Relaxed structures: amorphous SiO2/HfO2 with an oxide layer of 75% Ti and 25% B

Each slab has the added oxide between SiO2 below and HfO2 above. Learned potentials melted, quenched and relaxed it. DFT then relaxed only its middle, for up to 12 steps.

A slab (B2Hf24O111Si24Ti6), relaxed in r2SCAN:
167
Lattice="10.5 0 0 0 10.5 0 0 0 29" pbc="T T F"
O 7.008 1.477 5.357
O 7.602 4.289 5.39
O 7.91 9.407 5.442
O 3.692 1.853 5.557
O 8.846 6.849 5.615
O 3.615 4.779 5.657
O 2.352 7.379 5.732
O 5.194 10.15 5.761
O 0.074 8.82 5.965
Si 6.789 10.482 6.001
Si 7.038 2.917 6.127
O 2.514 9.981 6.059
Si 9.007 8.393 6.168
Si 3.836 0.393 6.311
Si 3.943 3.288 6.311
Si 7.943 5.652 6.262
Si 2.973 6.073 6.48
Si 1.629 8.667 6.453
O 6.534 6.389 6.574
O 5.534 3.272 6.667
O 1.665 5.462 7.231
O 8.116 2.613 7.293
O 2.869 3.189 7.541
O 4.109 6.675 7.486
O 8.678 5.124 7.626
O 6.96 10.434 7.622
O 0.127 3.354 7.845
O 8.649 8.45 7.766
O 3.984 0.674 7.916
Si 5.672 6.67 7.905
Si 1.584 4.051 8.009
Si 9.042 3.619 8.14
O 1.655 8.47 8.079
Si 7.398 9.168 8.542
O 6.181 8.06 8.601
O 5.913 5.393 8.874
O 5.5 2.581 9.221
Si 4.436 1.328 9.365
Si 1.211 8.724 9.613
O 8.806 3.549 9.74
O 1.544 4.081 9.666
Si 5.488 4.13 9.788
O 7.9 9.689 9.93
O 3.948 4.466 10.049
O 0.099 7.62 10.026
O 0.68 10.235 9.983
O 3.129 1.945 10.141
O 5.072 0.218 10.379
Si 2.778 3.481 10.536
O 2.516 8.447 10.515
O 6.255 4.144 11.204
O 0.19 2.087 11.337
Ti 9.72 3.701 11.297
Si 0.275 0.468 11.411
O 10.125 5.506 11.537
Si 10.066 7.121 11.482
O 4.843 8.327 11.495
Si 8.201 9.346 11.472
Si 3.33 7.823 11.75
O 8.569 7.771 11.658
Si 5.316 9.876 11.754
O 3.02 6.253 11.914
O 9.354 10.362 11.913
O 2.64 3.693 12.133
O 6.858 9.753 12.236
O 8.477 3.609 12.583
O 0.443 7.846 12.637
O 1.288 10.431 12.564
Ti 6.748 4.075 12.938
Si 3.116 5.011 12.966
O 4.651 10.487 13.104
O 2.878 8.467 13.185
Si 1.34 9.006 13.337
O 4.735 5.064 13.389
O 6.233 2.758 14
O 5.449 7.847 14.23
O 2.265 5.086 14.311
O 7.108 5.376 14.443
Ti 4.943 9.55 14.673
Ti 5.356 6.173 14.759
O 1.077 9.094 14.903
O 7.934 1.154 15.151
B 8.16 4.97 15.345
Si 7.003 2.437 15.433
O 8.109 3.644 15.701
O 9.057 5.857 15.736
O 6.335 10.027 15.73
B 7.691 10.445 15.758
O 3.676 9.461 15.964
O 3.357 3.288 16.127
O 4.193 6.158 16.072
Ti 2.403 4.731 16.174
O 1.333 6.595 16.345
Ti 1.978 8.279 16.285
O 8.664 9.776 16.36
O 5.965 2.266 16.631
O 0.841 4.291 17.386
Hf 10.017 6.29 17.483
O 0.848 8.802 17.554
O 5.853 4.816 17.84
O 0.602 1.193 17.866
Hf 4.551 3.063 17.887
O 3.204 8.037 17.941
O 5.825 8.079 17.925
O 3.612 1.137 17.991
O 8.579 1.347 17.987
O 3.277 4.853 17.994
Hf 4.475 9.762 18.014
O 8.861 4.71 18.106
O 8.94 7.923 18.077
Hf 9.725 10.043 18.075
Hf 9.919 2.904 18.256
Hf 4.668 6.435 18.331
O 6.033 10.282 19.102
O 0.804 6.427 19.174
Hf 2.01 1.168 19.367
O 6.053 2.845 19.378
Hf 7.262 4.71 19.417
Hf 7.38 8.034 19.386
Hf 7.253 1.27 19.494
Hf 1.92 4.686 19.468
Hf 1.827 8.229 19.487
O 0.783 2.967 19.707
O 0.769 9.948 19.727
O 3.307 2.981 19.778
O 6.059 6.403 19.785
O 3.334 9.822 19.788
O 8.52 9.891 19.808
O 8.601 2.967 19.93
O 3.291 6.435 19.945
O 8.495 6.389 19.986
O 2.167 1.181 21.548
O 7.417 1.164 21.547
O 2.168 4.675 21.541
O 7.417 4.665 21.542
O 2.167 8.184 21.544
O 7.417 8.168 21.545
O 4.697 1.172 21.74
O 9.946 1.175 21.743
O 4.696 4.672 21.737
O 9.946 4.672 21.743
O 4.696 8.175 21.739
O 9.944 8.177 21.744
Hf 3.581 2.923 22.026
Hf 8.832 2.922 22.029
Hf 3.584 6.424 22.023
Hf 8.834 6.421 22.028
Hf 3.58 9.925 22.03
Hf 8.83 9.924 22.032
Hf 0.917 1.177 23.134
Hf 6.166 1.167 23.132
Hf 0.922 4.675 23.129
Hf 6.169 4.667 23.127
Hf 0.919 8.178 23.131
Hf 6.167 8.168 23.13
O 2.215 2.93 23.503
O 7.461 2.916 23.5
O 2.217 6.427 23.495
O 7.466 6.412 23.5
O 2.212 9.929 23.505
O 7.461 9.913 23.506
O 5.02 2.921 23.554
O 10.271 2.927 23.559
O 5.024 6.421 23.551
O 10.277 6.426 23.554
O 5.019 9.92 23.558
O 10.27 9.929 23.561

A slab (B2Hf24O111Si24Ti6), relaxed in r2SCAN:
167
Lattice="10.5 0 0 0 10.5 0 0 0 29" pbc="T T F"
O 9.705 2.914 5.349
O 0.666 5.363 5.267
O 2.442 7.147 5.637
O 4.953 0.424 5.708
O 10.183 0.298 5.776
O 7.594 1.298 5.787
O 0.193 8.203 5.873
O 2.316 9.972 5.874
Si 9.18 1.547 6.126
Si 10.303 4.247 6.082
O 4.221 5.457 6.115
Si 0.956 6.766 6.09
O 5.508 2.968 6.243
O 4.506 8.368 6.335
Si 0.749 9.684 6.339
Si 6.073 1.426 6.39
O 6.653 5.391 6.38
Si 3.874 9.891 6.41
O 9.153 5.271 6.541
Si 3.725 6.947 6.573
Si 5.353 4.503 6.76
O 0.578 3.699 7.404
Si 7.882 5.614 7.386
O 9.308 1.839 7.724
O 0.909 6.389 7.689
O 6.154 0.969 7.955
O 7.91 7.113 8.036
O 0.769 9.697 7.972
O 3.804 10.355 7.974
O 3.369 6.848 8.169
O 5.13 4.514 8.381
Si 10.492 2.656 8.499
O 7.689 4.542 8.607
Si 4.909 0.551 8.924
O 1.204 1.643 8.877
Si 2.011 6.292 8.875
Si 0.884 0.094 9.304
Si 6.335 4.657 9.483
O 2.208 4.845 9.626
Si 7.689 7.148 9.639
O 9.917 3.454 9.778
O 4.461 1.77 9.892
O 6.416 6.199 10.012
O 5.244 9.923 10.041
O 1.599 7.314 10.07
O 7.332 8.584 10.222
O 2.117 10.078 10.184
O 10.05 0.134 10.295
O 9.076 6.645 10.321
O 6.497 3.675 10.704
Si 6.003 8.984 11.069
Si 2.372 4.481 11.222
Si 9.963 3.573 11.38
Si 4.249 1.932 11.515
O 3.415 3.331 11.569
Si 1.77 7.202 11.677
O 5.097 7.797 11.694
O 0.956 3.942 11.811
Si 2.272 10.161 11.793
Si 9.978 0.611 11.875
Si 9.307 6.42 11.902
O 9.409 2.164 11.961
O 2.727 5.902 11.965
O 3.543 0.585 12.111
O 8.99 4.75 12.069
O 0.315 6.807 12.298
O 2.283 8.608 12.299
O 1.002 0.465 12.39
O 6.581 9.647 12.447
O 5.494 2.124 12.527
Hf 6.735 3.598 12.684
O 8.298 7.345 12.736
O 9.045 10.268 12.876
O 5.781 5.203 13.126
Ti 5.334 6.948 13.32
Ti 7.814 8.974 13.547
O 3.983 7.195 14.383
O 7.545 3.212 14.516
O 10.397 1.564 14.615
O 6.607 7.748 14.56
O 7.265 10.356 15.008
O 9.616 9.019 15.052
Ti 9.228 0.341 15.159
O 10.392 6.378 15.251
O 1.979 9.116 15.379
O 2.938 1.75 15.546
O 1.199 4.346 15.529
B 0.028 5.068 15.495
O 4.899 9.799 15.521
B 6.012 0.103 15.618
Si 7.783 3.988 15.884
Ti 0.568 8.05 15.897
Ti 3.487 8.191 15.929
O 9.412 4.355 16.018
Hf 1.167 2.124 16.079
O 6.967 5.364 16.058
O 5.866 1.192 16.447
Ti 6.582 7.123 16.355
O 2.202 6.893 16.476
O 9.642 0.611 16.853
Hf 3.727 0.579 17.03
O 4.946 7.213 17.041
O 7.724 3.174 17.314
Hf 2.087 5.08 17.403
O 3.78 4.141 17.584
O 7.636 7.899 17.607
O 3.559 9.114 17.641
O 1.839 1.051 17.747
O 0.24 8.451 17.652
O 0.789 3.312 17.772
Hf 9.39 4.22 18.326
Hf 6.395 1.829 18.432
O 0.326 5.73 18.386
Hf 9.206 9.863 18.462
O 4.547 1.264 18.636
O 7.529 0.323 18.775
O 2.792 6.12 19.091
O 8.212 5.44 19.15
Hf 4.183 7.766 19.159
Hf 0.991 2.001 19.445
O 5.506 6.086 19.369
Hf 0.798 7.398 19.432
O 10.387 0.342 19.521
Hf 4.283 4.415 19.472
Hf 7.34 7.108 19.537
O 9.743 3.089 19.842
O 5.916 3.321 19.783
O 9.367 8.212 19.842
O 2.392 8.497 19.924
O 5.878 8.548 19.902
O 2.51 3.337 19.956
O 0.709 1.959 21.59
O 4.212 1.957 21.585
O 7.71 1.961 21.584
O 0.717 7.21 21.572
O 4.212 7.208 21.582
O 7.711 7.211 21.575
O 0.717 4.485 21.774
O 4.214 4.484 21.775
O 7.714 4.488 21.773
O 0.715 9.74 21.768
O 4.216 9.736 21.781
O 7.713 9.738 21.776
Hf 2.465 3.369 22.068
Hf 5.964 3.371 22.064
Hf 9.463 3.373 22.069
Hf 2.464 8.622 22.06
Hf 5.965 8.623 22.066
Hf 9.464 8.625 22.054
Hf 0.713 0.705 23.17
Hf 4.215 0.708 23.17
Hf 7.714 0.709 23.168
Hf 0.717 5.962 23.158
Hf 4.216 5.955 23.165
Hf 7.715 5.96 23.16
O 2.464 2.001 23.544
O 5.962 2.002 23.539
O 9.457 2.005 23.546
O 2.459 7.254 23.535
O 5.968 7.251 23.538
O 9.465 7.256 23.525
O 2.467 4.811 23.59
O 5.965 4.809 23.588
O 9.466 4.816 23.588
O 2.46 10.059 23.589
O 5.967 10.059 23.596
O 9.466 10.061 23.586

A slab (B2Hf24O111Si24Ti6), relaxed in r2SCAN:
167
Lattice="10.5 0 0 0 10.5 0 0 0 29" pbc="T T F"
O 9.567 7.525 5.177
O 6.724 8.22 5.156
O 1.742 6.793 5.633
O 4.538 7.1 5.677
Si 8.147 7.855 5.945
Si 5.357 8.448 6.094
Si 0.199 6.823 6.155
O 7.968 3.675 6.326
O 10.166 5.298 6.405
Si 3.17 6.574 6.405
O 4.016 9.436 6.436
O 6.979 1.038 6.618
O 5.403 3.307 6.606
O 3.407 5.007 6.657
O 8.493 9.266 6.727
O 7.877 6.436 6.79
Si 6.842 2.643 6.954
Si 8.683 5.002 7.011
Si 7.304 10.127 7.439
O 6.141 8.973 7.451
Si 4.506 4.257 7.572
O 0.11 7.643 7.557
O 3.148 7.397 7.81
Si 3.329 9.028 7.884
O 1.824 9.548 8.134
O 5.345 5.358 8.486
O 6.963 2.756 8.563
O 3.683 3.305 8.583
O 8.854 4.557 8.584
Si 0.592 8.653 8.721
O 7.638 0.006 8.965
O 9.391 1.949 9.211
O 4.172 9.455 9.2
O 10.077 9.801 9.204
Si 8.359 3.196 9.309
Si 9.038 0.426 9.652
Si 5.832 5.755 9.95
O 5.417 7.294 9.969
O 0.738 7.801 10.08
Si 3.78 3.702 10.257
O 2.629 4.851 10.522
O 7.347 5.93 10.463
Si 4.42 8.425 10.452
O 5.14 4.513 10.746
O 8.142 3.463 10.854
O 3.197 7.54 11.066
O 8.808 0.506 11.224
O 3.765 2.428 11.298
Si 2.667 6.085 11.614
Si 0.27 7.635 11.626
O 5.145 9.316 11.57
O 9.236 7.16 11.738
Si 7.819 6.435 11.93
O 1.171 6.399 12.163
Si 8.363 3.609 12.433
O 0.511 8.987 12.507
O 6.801 7.511 12.594
Si 8.284 0.759 12.721
Si 6.129 8.973 12.789
Si 3.659 2.068 12.913
O 9.926 3.545 12.854
O 7.836 5.087 12.856
O 3.534 5.564 12.862
O 7.692 2.247 13.031
O 7.176 10.15 12.99
O 2.071 2.362 13.211
O 3.965 0.534 13.394
O 9.609 0.527 13.617
O 4.513 3.11 13.881
Si 10.405 9.63 13.891
Ti 0.707 3.126 14.037
O 5.262 8.935 14.176
O 9.35 8.54 14.426
O 1.567 4.742 14.593
Ti 3.639 4.903 14.57
Si 4.394 10.373 14.918
O 1.039 10.108 14.963
B 0.848 5.84 15.08
O 10.041 5.82 15.346
O 4.435 6.259 15.303
O 5.675 0.812 15.35
O 7.016 6.501 15.445
O 1.693 6.89 15.384
O 0.433 2.266 15.578
O 3.245 1.044 15.732
Ti 5.235 2.528 15.772
Ti 5.661 7.655 15.755
Hf 8.745 7.377 15.858
O 6.726 3.425 16.062
O 3.7 3.779 16.137
O 3.953 9.202 16.056
Ti 1.56 0.881 16.19
O 7.13 8.823 16.261
B 1.408 7.587 16.517
O 0.229 8.228 16.684
O 2.231 7.525 17.613
O 5.115 2.346 17.741
O 5.324 7.653 17.731
O 1.698 2.328 17.81
O 1.622 10.2 17.849
O 8.879 2.491 17.911
O 8.809 5 17.928
O 8.746 7.71 17.948
Hf 7.105 3.72 18.026
O 1.73 4.908 18.011
O 5.304 4.879 18.111
Hf 3.654 9.005 18.119
O 5.343 10.186 18.148
O 8.878 10.174 18.084
Hf 3.517 3.736 18.175
Hf 0.022 3.67 18.309
Hf 7.042 9.015 18.281
Ti 10.345 9.033 18.402
Hf 1.887 6.36 19.44
Hf 1.788 1.098 19.486
Hf 5.261 1.176 19.471
Hf 8.766 1.185 19.479
O 6.982 2.308 19.538
Hf 5.312 6.346 19.463
Hf 8.756 6.311 19.479
O 0.152 7.579 19.518
O 3.6 7.558 19.634
O 3.496 2.301 19.682
O 6.998 7.537 19.701
O 0.069 2.309 19.792
O 3.442 10.258 19.844
O 0.01 5.028 19.914
O 3.505 5.033 19.908
O 7.113 5.018 19.903
O 0.087 10.25 19.924
O 7.103 10.327 19.954
O 1.791 0.92 21.595
O 5.302 0.921 21.592
O 8.796 0.927 21.592
O 1.799 6.17 21.587
O 5.294 6.172 21.59
O 8.795 6.175 21.587
O 1.796 3.64 21.783
O 5.295 3.643 21.78
O 8.796 3.647 21.787
O 1.794 8.893 21.785
O 5.295 8.894 21.789
O 8.794 8.898 21.784
Hf 0.047 4.759 22.07
Hf 3.546 4.758 22.07
Hf 7.045 4.761 22.07
Hf 0.044 10.012 22.076
Hf 3.545 10.007 22.075
Hf 7.045 10.013 22.077
Hf 1.795 2.174 23.178
Hf 5.296 2.175 23.174
Hf 8.795 2.174 23.179
Hf 1.794 7.42 23.173
Hf 5.294 7.422 23.176
Hf 8.794 7.425 23.172
O 3.547 0.878 23.545
O 0.047 6.128 23.541
O 3.545 6.126 23.545
O 7.044 6.129 23.544
O 0.042 0.879 23.553
O 7.049 0.88 23.552
O 0.046 3.322 23.602
O 3.546 3.32 23.601
O 7.043 3.323 23.599
O 0.043 8.57 23.6
O 3.542 8.569 23.604
O 7.045 8.571 23.602

A slab (B2Hf24O111Si24Ti6), relaxed in r2SCAN:
167
Lattice="10.5 0 0 0 10.5 0 0 0 29" pbc="T T F"
O 8.241 4.316 5.228
O 0.232 5.026 5.347
O 5.349 4.508 5.361
O 10.277 2.437 5.75
O 2.716 5.594 5.761
O 0.695 7.567 5.818
Si 9.689 3.949 5.934
Si 6.854 4.629 6.043
O 0.072 10.287 5.996
O 8.18 1.117 6.19
Si 1.188 6.043 6.165
O 2.595 9.152 6.177
Si 3.985 4.705 6.286
O 5.634 1.477 6.41
Si 9.772 1.103 6.548
O 3.477 3.138 6.525
Si 0.996 9.025 6.484
O 6.851 6.189 6.553
O 5.046 8.304 6.989
Si 7.044 1.832 7.105
Si 4.295 1.884 7.222
O 6.988 3.467 7.194
Si 3.743 9.258 7.326
O 3.729 0.395 7.539
O 4.532 5.652 7.537
Si 5.669 6.847 7.492
O 9.613 4.097 7.561
O 0.929 5.877 7.776
O 0.747 9.041 8.095
O 9.845 1.242 8.199
O 7.288 1.22 8.601
O 4.702 2.615 8.606
Si 10.188 5.199 8.599
O 3.22 8.6 8.719
O 8.946 6.193 8.884
O 6.398 7.083 8.917
Si 8.714 1.466 9.385
Si 1.728 8.701 9.363
Si 7.867 7.121 9.639
O 8.454 8.625 9.701
O 0.195 4.366 9.831
Si 4.848 2.191 10.148
O 1.414 7.315 10.137
O 8.56 2.862 10.212
O 1.68 10.027 10.317
O 3.951 0.896 10.408
O 1.79 2.29 10.363
O 8.969 0.438 10.574
Si 2.368 0.859 10.874
Si 0.985 3.572 10.98
Si 8.589 9.465 11.106
O 7.815 6.647 11.18
O 5.569 2.909 11.291
O 1.987 4.763 11.441
Si 1.504 6.353 11.481
Si 8.766 3.089 11.843
O 7.166 9.372 11.869
O 10.404 2.964 12.028
O 10.451 6.262 11.955
O 9.8 9.045 12.087
Si 8.858 6.119 12.315
O 8.441 4.571 12.407
O 2.628 7.012 12.394
O 2.37 0.883 12.49
O 7.747 2.189 12.71
O 4.205 9.487 12.718
Ti 5.981 8.919 13.217
Si 3.597 0.349 13.401
Ti 6.111 2.658 13.511
O 4.747 1.434 13.587
O 8.709 6.994 13.658
O 5.143 4.248 13.816
O 5.206 7.469 13.83
Ti 9.969 8.394 13.815
Hf 3.168 7.929 14.018
O 1.127 7.996 14.301
O 6.395 9.857 14.668
O 2.927 10.064 14.673
O 2.835 3.549 15.032
Si 4.152 4.531 15.044
O 9.382 9.561 15.026
O 6.725 2.45 15.229
O 3.499 6.07 15.285
Hf 7.716 9.674 16.121
O 7.737 7.661 16.187
O 3.103 8.092 16.249
B 7.287 2.103 16.422
O 4.909 4.293 16.443
O 1.289 1.165 16.484
O 3.794 1.181 16.459
O 8.366 1.235 16.488
Ti 2.54 2.588 16.537
O 8.874 5.02 16.541
B 3.408 6.801 16.516
Ti 2.59 10.139 16.565
Si 7.899 6.246 16.894
O 6.649 2.461 17.633
O 1.375 3.549 17.65
O 6.492 5.905 17.691
O 3.612 6.208 17.748
O 6.408 10.146 17.747
O 1.142 9.583 17.842
Hf 10.132 1.018 17.965
O 0.864 6.48 18.044
O 9.015 9.714 17.967
O 3.668 9.939 18.071
O 3.817 2.932 18.225
O 9.368 2.854 18.25
Ti 4.912 4.679 18.227
Hf 4.994 1.044 18.333
Hf 10.165 4.743 18.255
O 8.785 6.645 18.3
Hf 10.278 8.136 18.563
O 1.176 1.272 19.327
Hf 7.692 2.77 19.517
Hf 2.249 3.017 19.6
O 6.239 4.398 19.585
Hf 2.35 6.451 19.567
Hf 2.4 9.802 19.635
Hf 7.486 9.806 19.552
Hf 7.271 6.326 19.685
O 6.458 8.082 19.703
O 8.937 1.019 19.881
O 6.376 1.15 19.851
O 1.088 4.672 19.878
O 8.822 4.657 19.945
O 3.682 4.802 19.901
O 3.676 1.069 20.028
O 3.559 8.106 20.048
O 1.104 8.162 20.001
O 8.98 8.298 20.112
O 2.526 2.895 21.683
O 7.775 2.888 21.684
O 2.524 6.39 21.683
O 7.774 6.392 21.683
O 2.523 9.888 21.682
O 7.774 9.891 21.684
O 5.053 2.89 21.881
O 10.305 2.889 21.879
O 5.053 6.391 21.878
O 10.303 6.385 21.88
O 5.054 9.891 21.88
O 10.301 9.888 21.88
Hf 3.942 1.139 22.164
Hf 9.19 1.14 22.166
Hf 3.939 4.64 22.166
Hf 9.19 4.637 22.166
Hf 3.939 8.141 22.165
Hf 9.189 8.137 22.165
Hf 1.277 2.889 23.269
Hf 6.527 2.889 23.27
Hf 1.277 6.387 23.27
Hf 6.525 6.39 23.268
Hf 1.276 9.887 23.267
Hf 6.528 9.89 23.271
O 2.574 1.141 23.635
O 7.824 1.143 23.641
O 2.573 4.643 23.642
O 7.821 4.64 23.638
O 2.574 8.139 23.64
O 7.825 8.14 23.642
O 0.132 1.139 23.692
O 5.381 1.139 23.695
O 0.13 4.638 23.696
O 5.38 4.641 23.693
O 0.133 8.137 23.69
O 5.382 8.142 23.692

A slab (B2Hf24O111Si24Ti6), relaxed in r2SCAN:
167
Lattice="10.5 0 0 0 10.5 0 0 0 29" pbc="T T F"
O 6.974 1.133 5.306
O 1.548 0.157 5.531
O 4.211 0.313 5.487
O 9.504 0.503 5.496
O 8.792 3.213 5.496
Si 8.408 1.641 5.895
O 10.424 8.464 6.024
O 9.564 5.928 6.144
Si 5.689 0.572 6.157
Si 2.854 0.858 6.203
Si 0.152 10.073 6.19
O 3.076 2.492 6.278
Si 8.686 4.574 6.441
O 7.142 5.053 6.423
O 6.045 9.573 6.651
Si 9.586 7.378 6.921
O 4.683 4.481 7.04
O 8.088 7.968 7.021
O 5.433 1.809 7.194
Si 4.251 2.934 7.339
O 8.391 1.663 7.53
Si 5.97 5.375 7.487
O 5.741 6.997 7.566
Si 6.633 8.383 7.564
O 2.651 0.529 7.813
O 0.215 10.229 7.825
O 0.504 2.255 7.868
O 9.149 4.119 7.935
Si 9.465 2.589 8.332
Si 1.196 0.878 8.447
O 10.138 7.206 8.455
O 3.826 2.789 8.879
O 6.43 4.784 8.923
O 6.766 9.087 9.006
O 4.255 8.676 9.656
O 1.932 7.088 9.944
Si 0.28 7.301 9.913
O 1.237 0.632 10.041
O 9.402 2.419 9.959
O 5.203 0.753 10.062
Si 5.567 9.618 10.052
O 4.398 6.015 10.232
Si 4.502 2.259 10.274
Si 5.741 5.079 10.344
Si 3.509 7.388 10.375
O 10.476 8.788 10.403
O 5.418 3.541 10.833
O 9.828 6.309 10.81
O 6.907 5.95 11.07
Si 0.514 10.112 11.101
O 3.313 2.173 11.364
Si 9.341 1.961 11.533
O 6.115 9.241 11.544
O 9.659 0.363 11.596
Si 8.44 6.121 11.665
O 3.541 7.852 11.915
O 7.86 2.385 12.092
O 1.579 9.635 12.225
O 8.647 4.633 12.283
B 7.766 3.644 12.627
O 8.284 7.471 12.584
O 10.295 2.531 12.721
Si 2.929 2.761 12.827
O 2.178 4.236 12.802
Si 2.511 8.524 12.951
Ti 6.8 8.473 13.034
O 6.785 3.957 13.509
O 1.682 7.229 13.487
O 2.055 1.689 13.62
O 4.32 2.977 13.62
O 5.773 7.134 13.618
Ti 1.496 5.497 13.93
O 3.329 9.191 14.177
Ti 0.33 1.819 14.345
O 10.226 5.553 14.344
Si 5.638 3.3 14.437
O 6.802 9.807 14.41
O 0.134 0.016 14.608
O 6.139 1.926 15.155
Ti 6.018 6.231 15.203
O 9.728 8.107 15.343
O 7.838 6.387 15.38
Si 9.459 6.498 15.41
Si 6.296 0.325 15.532
O 9.289 2.162 15.501
O 5.367 4.491 15.501
O 2.251 5.022 15.547
O 1.399 2.776 15.832
Ti 0.326 9.428 16.024
Ti 3.318 9.375 15.99
O 4.847 0.049 16.244
B 2.175 3.843 16.215
O 5.09 7.334 16.216
O 1.789 8.13 16.172
O 2.098 0.116 16.394
O 9.88 6.029 16.927
O 7.14 0.498 16.955
Hf 8.779 1.821 17.314
O 10.319 0.332 17.364
O 2.821 3.574 17.434
Hf 1.609 1.718 17.759
O 7.068 2.972 17.835
Hf 5.401 1.729 17.929
O 6.872 5.848 17.886
O 7.01 8.357 17.933
O 3.538 8.723 17.909
O 10.385 2.892 17.998
O 3.445 6.134 18.017
O 10.387 8.35 17.957
Hf 1.798 7.313 18.091
Hf 8.592 7.034 18.151
O 3.497 1.227 18.289
Hf 5.236 7.096 18.281
O 8.62 0.41 19.236
O 1.34 5.636 19.17
Hf 6.937 4.39 19.335
Hf 3.329 4.54 19.297
O 1.517 0.377 19.391
O 5.495 0.402 19.351
Hf 7.067 9.658 19.412
Hf 10.314 9.802 19.354
O 5.072 3.104 19.501
Hf 10.375 4.246 19.456
O 8.8 5.61 19.486
Hf 3.441 9.991 19.453
O 5.161 5.568 19.692
O 1.735 3.147 19.841
O 1.798 8.397 19.813
O 8.62 3.164 19.936
O 8.709 8.341 19.877
O 5.178 8.429 19.877
O 3.424 4.279 21.497
O 6.935 4.277 21.5
O 10.432 4.279 21.5
O 3.427 9.526 21.492
O 6.936 9.526 21.494
O 10.43 9.527 21.493
O 3.426 1.75 21.691
O 6.932 1.749 21.689
O 10.428 1.75 21.694
O 3.43 6.999 21.692
O 6.928 6.997 21.688
O 10.427 6.998 21.692
Hf 1.677 2.866 21.983
Hf 5.179 2.863 21.976
Hf 8.68 2.867 21.981
Hf 1.677 8.113 21.974
Hf 5.18 8.113 21.977
Hf 8.679 8.115 21.975
Hf 3.427 0.274 23.078
Hf 6.93 0.278 23.079
Hf 10.428 0.275 23.08
Hf 3.427 5.527 23.084
Hf 6.928 5.529 23.083
Hf 10.428 5.528 23.085
O 5.175 4.232 23.447
O 1.681 9.478 23.449
O 5.18 9.481 23.447
O 8.682 9.481 23.45
O 1.677 1.421 23.509
O 5.179 1.422 23.501
O 8.678 1.424 23.508
O 1.68 4.231 23.459
O 8.683 4.233 23.458
O 1.677 6.674 23.506
O 5.18 6.675 23.509
O 8.674 6.676 23.506
